Relaxed surfaces of Cu2Se3 (Fdd2)

Miller indices refer to the conventional cell with roughly a = 11.2 Å, b = 17.9 Å, c = 4.5 Å. A slab's termination, or an adsorbate's site, needn't be the most stable one. Unless it was free, the lattice is the bulk crystal's, which may come from another functional.

A (111) slab (12 Cu and 18 Se atoms), relaxed in r2SCAN with the first 10 atoms held:
30
Lattice="5.9772 0 0 0.7492 9.1589 0 0 0 24.7847" pbc="T T F"
Cu 2.586 1.438 10.935
Se 1.574 3.57 11.37
Se 3.879 4.874 11.755
Se 0.141 0.08 12.721
Cu 1.898 5.616 12.751
Se 3.813 1.425 12.923
Cu 4.886 8.146 13.311
Cu 4.825 3.541 13.427
Se 5.668 5.883 13.47
Se 2.679 7.601 13.85
Se 2.931 4.746 7.485
Se 5.155 5.65 7.903
Se 1.83 0.751 8.795
Cu 2.891 2.866 8.825
Se 5.203 2.277 8.999
Cu 3.308 6.501 9.049
Cu 6.249 4.382 9.569
Cu 6.462 9.136 9.57
Se 1.157 6.78 9.894
Se 4.256 8.445 10.012
Cu 1.004 0.534 14.859
Se 5.966 2.693 15.3
Se 2.84 4.084 15.817
Cu 3.915 1.907 16.102
Cu 0.609 4.814 16.342
Se 5.599 8.535 16.655
Se 2.188 0.593 16.869
Cu 3.515 7.454 16.861
Se 4.363 5.275 17.193
Se 1.287 6.804 17.427
